Relaxed structures: P-6m2 NbN(10-10) on R-3m CaCN2(01-12)

7 cells of NbN(10-10) on 3 of CaCN2(01-12), with [2-423] along [20-2-1]; the film is strained by +4.5% and −4.5% in the plane and −0.2% along its normal. The learned potential PET-MAD placed the film on the substrate, for up to three pairs of terminations. DFT then relaxed up to 6 Å on each side of the interface, with the rest of the substrate held and the rest of the film rigid, and the same atoms of each slab alone.

The interface (21 C, 21 Ca, 77 N and 35 Nb atoms), relaxed in r2SCAN+rVV10:
154
Lattice="3.6669 5.3789 0 -7.3338 5.3789 0 0 0 44.8" pbc="T T F"
N -1.832 1.681 6.666
N -5.499 7.06 6.666
N -1.832 7.06 6.666
C -5.498 5.9 7.03
C -1.831 5.9 7.03
C 1.836 5.9 7.03
Ca -3.663 3.148 7.107
Ca 0.003 3.148 7.107
Ca -3.663 8.527 7.107
N -5.497 4.724 7.42
N -1.83 4.724 7.42
N 1.837 4.724 7.42
N -3.667 2.966 9.508
N 0 2.966 9.508
N -3.667 8.344 9.508
Ca -5.499 4.524 9.927
Ca -1.832 4.524 9.927
Ca 1.835 4.524 9.927
C 0 1.831 9.968
C -3.667 7.21 9.968
C 0 7.21 9.968
N 0.001 0.696 10.43
N -3.666 6.075 10.43
N 0.001 6.075 10.43
N -5.5 4.2 12.388
N -1.833 4.2 12.388
N 1.834 4.2 12.388
Ca 0 0.379 12.872
C -1.833 3.069 12.872
C 1.834 3.069 12.872
Ca -3.667 5.758 12.872
Ca 0 5.758 12.872
C -1.833 8.448 12.872
N -1.833 1.938 13.356
N -5.5 7.317 13.356
N -1.833 7.317 13.356
N 0 0.071 15.307
N -3.667 5.449 15.307
N 0 5.449 15.307
Ca -1.833 1.629 15.791
C -3.667 4.319 15.791
C 0 4.319 15.791
Ca -5.5 7.008 15.791
Ca -1.833 7.008 15.791
C -3.667 9.697 15.791
N -3.667 3.188 16.275
N 0 3.188 16.275
N -3.667 8.567 16.275
N -5.5 6.699 18.226
N -1.833 6.699 18.226
N 1.833 6.699 18.226
Ca -3.667 2.879 18.71
Ca 0 2.879 18.71
C -5.5 5.569 18.71
C -1.833 5.569 18.71
C 1.834 5.569 18.71
Ca -3.667 8.258 18.71
N -5.5 4.438 19.195
N -1.833 4.438 19.195
N 1.833 4.438 19.195
N -0.013 7.972 21.15
N -0.014 2.581 21.169
N -3.657 7.984 21.151
Ca -1.858 4.191 21.541
Ca 1.851 4.137 21.64
C -3.678 6.841 21.605
C 0.008 6.829 21.595
C -0.029 1.466 21.689
Ca -5.521 4.176 21.656
N 0.027 5.683 22.037
N -3.698 5.703 22.058
N -0.043 0.353 22.21
N -1.887 3.863 23.921
N 1.84 3.921 24.114
N -1.786 9.311 24.097
C -1.808 8.092 24.304
C -2.038 2.788 24.429
Ca -0.063 5.345 24.417
C 1.801 2.737 24.46
N -1.83 6.892 24.49
Ca -3.716 5.541 24.567
Ca -7.286 5.383 24.691
N -5.572 6.953 24.812
N -2.188 1.681 24.974
Nb -2.46 1.821 27.022
N -0.338 1.424 27.227
N 0.65 5.246 27.236
N -1.944 3.758 27.297
N -3.529 5.998 27.267
N -0.843 7.588 27.273
N -2.501 9.89 27.321
N -5.052 8.42 27.378
Nb 0.151 3.356 27.945
Nb -1.436 5.659 27.946
Nb -5.598 6.438 27.905
Nb -3.025 7.979 27.93
Nb -4.032 4.084 28.033
Nb 2.75 4.937 28.047
N 0.928 2.217 29.663
N -0.64 4.525 29.652
N -4.834 5.287 29.677
N -2.216 6.825 29.657
N -3.779 9.139 29.705
N -3.314 3.027 29.794
N 2.03 6.026 29.79
Nb -1.188 2.586 30.522
Nb 1.462 4.139 30.546
Nb -2.741 4.91 30.543
Nb -6.927 5.679 30.546
Nb -0.091 6.464 30.523
Nb -4.309 7.211 30.523
Nb -1.685 8.75 30.543
N -0.378 1.452 32.233
N -1.949 3.757 32.233
N -6.14 4.525 32.233
N 0.67 5.294 32.233
N -3.521 6.062 32.233
N -0.902 7.599 32.233
N -5.092 8.367 32.233
Nb -2.476 1.835 33.082
Nb 0.143 3.372 33.082
Nb -4.048 4.14 33.082
Nb 2.762 4.909 33.082
Nb -1.428 5.677 33.082
Nb -5.619 6.445 33.082
Nb -3 7.982 33.082
N 0.929 2.22 34.785
N -3.262 2.988 34.785
N -0.642 4.525 34.785
N -4.833 5.293 34.785
N 1.977 6.062 34.785
N -2.214 6.83 34.785
N -3.785 9.136 34.785
Nb -1.163 2.602 35.643
Nb 1.456 4.139 35.643
Nb -2.734 4.907 35.643
Nb -6.925 5.676 35.643
Nb -0.115 6.444 35.643
Nb -4.306 7.213 35.643
Nb -1.687 8.749 35.643
N -0.376 1.449 37.337
N -1.947 3.754 37.337
N -6.138 4.523 37.337
N 0.672 5.291 37.337
N -3.519 6.06 37.337
N -0.9 7.596 37.337
N -5.09 8.365 37.337
Nb -2.472 1.835 38.161
Nb 0.147 3.372 38.161
Nb -4.043 4.14 38.161
Nb 2.767 4.909 38.161
Nb -1.424 5.677 38.161
Nb -5.615 6.446 38.161
Nb -2.996 7.982 38.161

The strained slab of P-6m2 NbN(10-10) alone (35 N and 35 Nb atoms), relaxed in r2SCAN+rVV10:
70
Lattice="3.6669 5.3789 0 -7.3338 5.3789 0 0 0 24" pbc="T T F"
N -0.408 1.577 6.594
N -1.979 3.882 6.594
N -6.17 4.65 6.594
N 0.64 5.419 6.594
N -3.551 6.187 6.594
N -0.931 7.724 6.594
N -5.122 8.492 6.594
Nb -2.503 1.961 7.197
Nb 0.116 3.498 7.197
Nb -4.075 4.266 7.197
Nb 2.735 5.034 7.197
Nb -1.456 5.803 7.197
Nb -5.646 6.571 7.197
Nb -3.027 8.108 7.197
N 0.902 2.345 8.949
N -3.289 3.114 8.949
N -0.669 4.65 8.949
N -4.86 5.419 8.949
N 1.95 6.187 8.949
N -2.241 6.956 8.949
N -3.813 9.261 8.949
Nb -1.193 2.729 9.794
Nb 1.426 4.266 9.794
Nb -2.765 5.035 9.794
Nb -6.955 5.803 9.794
Nb -0.146 6.571 9.794
Nb -4.336 7.34 9.794
Nb -1.717 8.877 9.794
N -0.406 1.577 11.502
N -1.977 3.883 11.502
N -6.168 4.651 11.502
N 0.642 5.42 11.502
N -3.549 6.188 11.502
N -0.93 7.725 11.502
N -5.12 8.493 11.502
Nb -2.504 1.961 12.351
Nb 0.115 3.498 12.351
Nb -4.076 4.266 12.351
Nb 2.734 5.035 12.351
Nb -1.457 5.803 12.351
Nb -5.647 6.571 12.351
Nb -3.028 8.108 12.351
N 0.901 2.346 14.054
N -3.29 3.114 14.054
N -0.67 4.651 14.054
N -4.861 5.42 14.054
N 1.949 6.188 14.054
N -2.242 6.956 14.054
N -3.814 9.262 14.054
Nb -1.191 2.728 14.912
Nb 1.428 4.265 14.912
Nb -2.763 5.033 14.912
Nb -6.953 5.802 14.912
Nb -0.143 6.57 14.912
Nb -4.334 7.339 14.912
Nb -1.715 8.876 14.912
N -0.404 1.575 16.606
N -1.975 3.88 16.606
N -6.166 4.649 16.606
N 0.644 5.417 16.606
N -3.547 6.186 16.606
N -0.928 7.722 16.606
N -5.118 8.491 16.606
Nb -2.5 1.961 17.43
Nb 0.119 3.498 17.43
Nb -4.072 4.266 17.43
Nb 2.738 5.035 17.43
Nb -1.452 5.803 17.43
Nb -5.643 6.572 17.43
Nb -3.024 8.108 17.43
